Relaxed surfaces of SrGa12O19 (P63/mmc)

Miller indices refer to the conventional cell with roughly a = 5.8 Å, c = 22.8 Å. A slab's termination, or an adsorbate's site, needn't be the most stable one. Unless it was free, the lattice is the bulk crystal's, which may come from another functional.

A (10-10) slab (48 Ga, 76 O and 4 Sr atoms), relaxed in HSE06+D4 with the first 90 atoms held:
128
Lattice="5.7987 0 0 0 22.7789 0 0 0 27.1176" pbc="T T F"
Sr 3.267 5.695 6.519
O 0.085 5.695 6.736
O 2.077 3.604 7.15
O 2.077 7.786 7.15
O 5.099 2.579 7.326
O 5.099 8.81 7.326
Ga 0.407 4.252 7.97
Ga 0.407 7.138 7.97
Ga 3.309 2.677 8.069
Ga 3.309 8.712 8.069
Ga 5.76 0.877 8.175
Ga 5.76 10.513 8.175
O 5.776 12.535 8.18
O 5.776 21.633 8.18
O 2.892 12.763 8.299
O 2.892 21.406 8.299
O 4.282 5.695 8.69
O 1.565 1.206 8.994
O 1.565 10.184 8.994
Ga 1.375 13.669 9.008
Ga 4.405 13.683 9.012
Ga 1.375 20.499 9.008
Ga 4.405 20.485 9.012
O 4.178 1.165 9.107
O 1.228 5.695 9.075
O 4.178 10.225 9.107
Ga 2.899 0 9.798
O 0 3.422 9.843
O 2.899 3.42 9.798
Ga 2.899 5.695 9.798
O 0 7.967 9.843
O 2.899 7.969 9.798
Ga 2.899 11.389 9.798
O 0 14.811 9.753
O 2.899 14.809 9.798
Ga 2.899 17.084 9.798
O 0 19.357 9.753
O 2.899 19.359 9.798
Ga 1.437 2.495 10.642
Ga 4.362 2.495 10.642
Ga 1.437 8.895 10.642
Ga 4.362 8.895 10.642
O 1.548 12.587 10.578
O 4.251 12.587 10.578
O 1.548 21.581 10.578
O 4.251 21.581 10.578
O 1.314 17.084 10.713
O 4.485 17.084 10.713
O 2.899 1.198 11.359
O 2.899 10.192 11.359
O 0 1.259 11.472
Sr 0 5.695 11.472
O 0 10.131 11.472
Ga 0 12.011 11.472
Ga 2.899 13.884 11.486
Ga 0 15.717 11.472
Ga 0 18.452 11.472
Ga 2.899 20.284 11.486
Ga 0 22.158 11.472
O 2.899 5.695 11.629
O 1.411 3.422 12.286
O 4.388 3.422 12.286
O 1.411 7.967 12.286
O 4.388 7.967 12.286
O 1.489 14.811 12.331
O 4.31 14.811 12.331
O 1.489 19.357 12.331
O 4.31 19.357 12.331
O 0 17.084 12.989
Ga 2.899 0.621 13.146
Ga 0 2.495 13.131
Ga 2.899 4.327 13.146
Ga 2.899 7.062 13.146
Ga 0 8.895 13.131
Ga 2.899 10.768 13.146
O 2.899 12.648 13.146
Sr 2.899 17.084 13.146
O 2.899 21.52 13.146
O 0 12.587 13.259
O 0 21.581 13.259
O 1.586 5.695 13.904
O 4.213 5.695 13.904
O 1.352 1.198 14.039
O 4.447 1.198 14.039
O 1.352 10.192 14.039
O 4.447 10.192 14.039
Ga 1.462 13.884 13.975
Ga 4.336 13.884 13.975
Ga 1.462 20.284 13.975
Ga 4.336 20.284 13.975
Ga 0 5.695 14.658
O 0.047 14.832 14.785
O 2.92 14.822 14.784
Ga 5.795 17.084 14.803
O 0.047 19.337 14.785
O 2.92 19.347 14.784
O 5.788 3.531 14.937
O 5.788 7.858 14.937
Ga 5.705 11.425 14.886
Ga 5.705 22.743 14.886
O 2.883 3.348 15.11
O 2.883 8.042 15.11
O 1.231 12.582 15.52
O 4.116 17.084 15.493
O 1.231 21.587 15.52
O 4.407 12.628 15.579
O 4.407 21.54 15.579
Ga 1.489 2.23 15.654
Ga 4.273 2.26 15.662
Ga 4.273 9.13 15.662
Ga 1.489 9.159 15.654
O 1.351 17.084 15.933
O 5.766 1.339 16.322
O 5.766 10.05 16.322
Ga 2.828 12.291 16.435
Ga 2.828 21.878 16.435
O 2.862 1.036 16.469
O 2.862 10.353 16.469
Ga 0.474 14.151 16.52
Ga 0.474 20.017 16.52
Ga 3.348 15.649 16.62
Ga 3.348 18.52 16.62
O 2.227 13.992 17.271
O 2.227 20.177 17.271
O 5.014 15.023 17.435
O 5.014 19.145 17.435
O 3 17.084 17.838
Sr 0.426 17.084 18.096

A (10-10) slab with H added as an adsorbate (48 Ga, 1 H, 76 O and 4 Sr atoms, net moment 0.3 μB), relaxed in RPBE with the first 102 atoms held:
129
Lattice="5.9261 0 0 0 23.3953 0 0 0 27.3751" pbc="T T F"
Sr 3.476 6.023 6.517
O 0.047 5.775 6.829
O 4.703 9.692 7.004
O 3.834 3.638 7.119
O 2.034 7.941 7.231
O 0.731 2.602 7.341
Ga 5.532 4.25 8.043
Ga 3.107 9.266 8.044
Ga 2.562 2.73 8.081
Ga 5.733 10.929 8.068
Ga 0.05 0.85 8.226
Ga 0.563 7.095 8.183
O 5.88 12.958 8.167
O 0.028 22.194 8.194
O 2.95 13.1 8.349
O 2.973 21.991 8.34
O 1.599 10.481 8.831
O 4.469 5.842 8.87
O 4.336 1.228 9.035
Ga 1.399 14.031 9.065
Ga 4.493 14.058 9.08
Ga 1.428 21.044 9.076
Ga 4.519 21.059 9.072
O 1.664 1.188 9.167
O 1.292 5.726 9.225
O 4.341 10.535 9.327
O 0 15.215 9.817
O 0 19.878 9.817
Ga 2.963 0 9.871
O 0 3.518 9.926
O 2.963 3.482 9.871
Ga 2.963 5.849 9.871
O 0 8.18 9.926
O 2.963 8.216 9.871
Ga 2.963 11.698 9.871
O 2.963 15.179 9.871
Ga 2.963 17.546 9.871
O 2.963 19.914 9.871
Ga 1.466 2.557 10.736
Ga 4.46 2.557 10.736
Ga 1.466 9.14 10.736
Ga 4.46 9.14 10.736
O 1.578 12.921 10.671
O 4.348 12.921 10.671
O 1.578 22.172 10.671
O 4.348 22.172 10.671
O 1.345 17.546 10.806
O 4.581 17.546 10.806
O 2.963 1.223 11.47
O 2.963 10.474 11.47
O 0 1.301 11.582
Sr 0 5.849 11.582
O 0 10.397 11.582
Ga 0 12.32 11.582
Ga 2.963 14.255 11.6
Ga 0 16.129 11.582
Ga 0 18.964 11.582
Ga 2.963 20.838 11.6
Ga 0 22.773 11.582
O 2.963 5.849 11.74
O 1.434 3.518 12.41
O 4.492 3.518 12.41
O 1.434 8.18 12.41
O 4.492 8.18 12.41
O 1.529 15.215 12.465
O 4.397 15.215 12.465
O 1.529 19.878 12.465
O 4.397 19.878 12.465
O 0 17.546 13.135
Ga 2.963 0.623 13.293
Ga 0 2.557 13.275
Ga 2.963 4.431 13.293
Ga 2.963 7.267 13.293
Ga 0 9.14 13.275
Ga 2.963 11.075 13.293
O 2.963 12.998 13.293
Sr 2.963 17.546 13.293
O 2.963 22.095 13.293
O 0 12.921 13.405
O 0 22.172 13.405
O 1.618 5.849 14.069
O 4.308 5.849 14.069
Ga 1.497 14.255 14.14
Ga 4.43 14.255 14.14
Ga 1.497 20.838 14.14
Ga 4.43 20.838 14.14
O 1.385 1.223 14.204
O 4.542 1.223 14.204
O 1.385 10.474 14.204
O 4.542 10.474 14.204
O 2.963 15.215 14.949
O 2.963 19.878 14.949
Ga 0 0 15.004
O 0 3.482 15.004
Ga 0 5.849 15.004
O 0 8.216 15.004
Ga 0 11.698 15.004
O 0 15.179 15.004
Ga 0 17.546 15.004
O 0 19.914 15.004
O 2.963 3.518 15.058
O 2.963 8.18 15.058
O 1.335 22.228 15.672
Ga 1.528 2.374 15.787
Ga 4.39 2.366 15.79
Ga 1.509 9.26 15.775
Ga 4.415 9.26 15.775
O 4.573 22.168 15.849
O 1.366 12.912 15.861
O 4.545 12.906 15.854
O 4.279 17.652 16.001
O 1.506 17.517 16.056
Ga 2.96 12.113 16.369
O 5.923 1.397 16.534
O 5.925 10.289 16.517
O 2.947 1.236 16.697
O 2.96 10.294 16.734
Ga 2.989 16.109 16.669
Ga 2.942 22.665 16.66
Ga 3.473 19.374 16.844
Ga 0.455 20.806 16.781
Ga 0.064 14.662 16.855
O 2.311 21.004 17.569
O 1.563 15.301 17.729
O 4.544 15.459 17.679
O 5.169 19.837 17.757
Sr 0.219 17.499 18.218
O 2.748 18.342 18.369
H 2.959 18.93 19.115

A (10-10) slab with H added as an adsorbate (48 Ga, 1 H, 76 O and 4 Sr atoms, net moment 0.3 μB), relaxed in RPBE with the first 102 atoms held:
129
Lattice="5.9261 0 0 0 23.3953 0 0 0 27.3751" pbc="T T F"
Sr 3.476 6.023 6.517
O 0.047 5.775 6.829
O 4.703 9.692 7.004
O 3.834 3.638 7.119
O 2.034 7.941 7.231
O 0.731 2.602 7.341
Ga 5.532 4.25 8.043
Ga 3.107 9.266 8.044
Ga 2.562 2.73 8.081
Ga 5.733 10.929 8.068
Ga 0.05 0.85 8.226
Ga 0.563 7.095 8.183
O 5.88 12.958 8.167
O 0.028 22.194 8.194
O 2.95 13.1 8.349
O 2.973 21.991 8.34
O 1.599 10.481 8.831
O 4.469 5.842 8.87
O 4.336 1.228 9.035
Ga 1.399 14.031 9.065
Ga 4.493 14.058 9.08
Ga 1.428 21.044 9.076
Ga 4.519 21.059 9.072
O 1.664 1.188 9.167
O 1.292 5.726 9.225
O 4.341 10.535 9.327
O 0 15.215 9.817
O 0 19.878 9.817
Ga 2.963 0 9.871
O 0 3.518 9.926
O 2.963 3.482 9.871
Ga 2.963 5.849 9.871
O 0 8.18 9.926
O 2.963 8.216 9.871
Ga 2.963 11.698 9.871
O 2.963 15.179 9.871
Ga 2.963 17.546 9.871
O 2.963 19.914 9.871
Ga 1.466 2.557 10.736
Ga 4.46 2.557 10.736
Ga 1.466 9.14 10.736
Ga 4.46 9.14 10.736
O 1.578 12.921 10.671
O 4.348 12.921 10.671
O 1.578 22.172 10.671
O 4.348 22.172 10.671
O 1.345 17.546 10.806
O 4.581 17.546 10.806
O 2.963 1.223 11.47
O 2.963 10.474 11.47
O 0 1.301 11.582
Sr 0 5.849 11.582
O 0 10.397 11.582
Ga 0 12.32 11.582
Ga 2.963 14.255 11.6
Ga 0 16.129 11.582
Ga 0 18.964 11.582
Ga 2.963 20.838 11.6
Ga 0 22.773 11.582
O 2.963 5.849 11.74
O 1.434 3.518 12.41
O 4.492 3.518 12.41
O 1.434 8.18 12.41
O 4.492 8.18 12.41
O 1.529 15.215 12.465
O 4.397 15.215 12.465
O 1.529 19.878 12.465
O 4.397 19.878 12.465
O 0 17.546 13.135
Ga 2.963 0.623 13.293
Ga 0 2.557 13.275
Ga 2.963 4.431 13.293
Ga 2.963 7.267 13.293
Ga 0 9.14 13.275
Ga 2.963 11.075 13.293
O 2.963 12.998 13.293
Sr 2.963 17.546 13.293
O 2.963 22.095 13.293
O 0 12.921 13.405
O 0 22.172 13.405
O 1.618 5.849 14.069
O 4.308 5.849 14.069
Ga 1.497 14.255 14.14
Ga 4.43 14.255 14.14
Ga 1.497 20.838 14.14
Ga 4.43 20.838 14.14
O 1.385 1.223 14.204
O 4.542 1.223 14.204
O 1.385 10.474 14.204
O 4.542 10.474 14.204
O 2.963 15.215 14.949
O 2.963 19.878 14.949
Ga 0 0 15.004
O 0 3.482 15.004
Ga 0 5.849 15.004
O 0 8.216 15.004
Ga 0 11.698 15.004
O 0 15.179 15.004
Ga 0 17.546 15.004
O 0 19.914 15.004
O 2.963 3.518 15.058
O 2.963 8.18 15.058
O 1.345 12.858 15.695
Ga 1.507 2.447 15.779
Ga 4.416 2.44 15.774
Ga 1.529 9.325 15.785
Ga 4.392 9.33 15.789
O 4.521 22.219 15.807
O 4.594 12.93 15.876
O 4.285 17.48 15.855
O 1.351 22.188 15.955
O 1.359 17.566 16.137
Ga 2.988 23.002 16.395
O 0.002 1.41 16.516
O 5.925 10.299 16.535
O 2.957 1.423 16.747
O 2.952 10.463 16.699
Ga 2.958 12.425 16.671
Ga 2.927 18.527 16.67
Ga 0.457 14.274 16.755
Ga 0.592 20.489 16.814
Ga 3.494 15.663 17.031
O 2.337 14.101 17.596
O 2.112 19.898 17.683
O 5.251 15.258 17.799
H 4.377 20.276 18.038
O 2.95 17.102 18.124
O 5.283 19.924 18.101
Sr 0.459 17.442 18.414

A (10-10) slab (48 Ga, 76 O and 4 Sr atoms), relaxed in RPBE with the first 102 atoms held:
128
Lattice="5.9261 0 0 0 23.3953 0 0 0 27.3751" pbc="T T F"
Sr 3.476 6.023 6.517
O 0.047 5.775 6.829
O 4.703 9.692 7.004
O 3.834 3.638 7.119
O 2.034 7.941 7.231
O 0.731 2.602 7.341
Ga 5.532 4.25 8.043
Ga 3.107 9.266 8.044
Ga 2.562 2.73 8.081
Ga 5.733 10.929 8.068
Ga 0.05 0.85 8.226
Ga 0.563 7.095 8.183
O 5.88 12.958 8.167
O 0.028 22.194 8.194
O 2.95 13.1 8.349
O 2.973 21.991 8.34
O 1.599 10.481 8.831
O 4.469 5.842 8.87
O 4.336 1.228 9.035
Ga 1.399 14.031 9.065
Ga 4.493 14.058 9.08
Ga 1.428 21.044 9.076
Ga 4.519 21.059 9.072
O 1.664 1.188 9.167
O 1.292 5.726 9.225
O 4.341 10.535 9.327
O 0 15.215 9.817
O 0 19.878 9.817
Ga 2.963 0 9.871
O 0 3.518 9.926
O 2.963 3.482 9.871
Ga 2.963 5.849 9.871
O 0 8.18 9.926
O 2.963 8.216 9.871
Ga 2.963 11.698 9.871
O 2.963 15.179 9.871
Ga 2.963 17.546 9.871
O 2.963 19.914 9.871
Ga 1.466 2.557 10.736
Ga 4.46 2.557 10.736
Ga 1.466 9.14 10.736
Ga 4.46 9.14 10.736
O 1.578 12.921 10.671
O 4.348 12.921 10.671
O 1.578 22.172 10.671
O 4.348 22.172 10.671
O 1.345 17.546 10.806
O 4.581 17.546 10.806
O 2.963 1.223 11.47
O 2.963 10.474 11.47
O 0 1.301 11.582
Sr 0 5.849 11.582
O 0 10.397 11.582
Ga 0 12.32 11.582
Ga 2.963 14.255 11.6
Ga 0 16.129 11.582
Ga 0 18.964 11.582
Ga 2.963 20.838 11.6
Ga 0 22.773 11.582
O 2.963 5.849 11.74
O 1.434 3.518 12.41
O 4.492 3.518 12.41
O 1.434 8.18 12.41
O 4.492 8.18 12.41
O 1.529 15.215 12.465
O 4.397 15.215 12.465
O 1.529 19.878 12.465
O 4.397 19.878 12.465
O 0 17.546 13.135
Ga 2.963 0.623 13.293
Ga 0 2.557 13.275
Ga 2.963 4.431 13.293
Ga 2.963 7.267 13.293
Ga 0 9.14 13.275
Ga 2.963 11.075 13.293
O 2.963 12.998 13.293
Sr 2.963 17.546 13.293
O 2.963 22.095 13.293
O 0 12.921 13.405
O 0 22.172 13.405
O 1.618 5.849 14.069
O 4.308 5.849 14.069
Ga 1.497 14.255 14.14
Ga 4.43 14.255 14.14
Ga 1.497 20.838 14.14
Ga 4.43 20.838 14.14
O 1.385 1.223 14.204
O 4.542 1.223 14.204
O 1.385 10.474 14.204
O 4.542 10.474 14.204
O 2.963 15.215 14.949
O 2.963 19.878 14.949
Ga 0 0 15.004
O 0 3.482 15.004
Ga 0 5.849 15.004
O 0 8.216 15.004
Ga 0 11.698 15.004
O 0 15.179 15.004
Ga 0 17.546 15.004
O 0 19.914 15.004
O 2.963 3.518 15.058
O 2.963 8.18 15.058
O 4.515 12.825 15.749
O 1.341 22.243 15.7
Ga 4.382 2.349 15.798
Ga 1.538 2.358 15.796
Ga 1.521 9.293 15.788
Ga 4.401 9.297 15.788
O 1.383 12.851 15.783
O 4.204 17.677 15.774
O 4.564 22.199 15.794
Ga 2.956 12.149 16.334
O 1.244 17.319 16.269
O 0 1.413 16.537
O 5.925 10.242 16.54
O 2.954 1.242 16.698
O 2.957 10.293 16.731
Ga 2.972 22.633 16.662
Ga 0.691 15.403 16.797
Ga 0.583 20.762 16.776
Ga 3.619 19.305 16.926
Ga 3.513 16.397 17.192
O 2.404 20.97 17.567
O 2.2 15.195 17.814
O 5.308 19.867 17.789
O 5.192 15.859 17.906
O 3.061 18.051 18.201
Sr 0.646 17.805 18.631
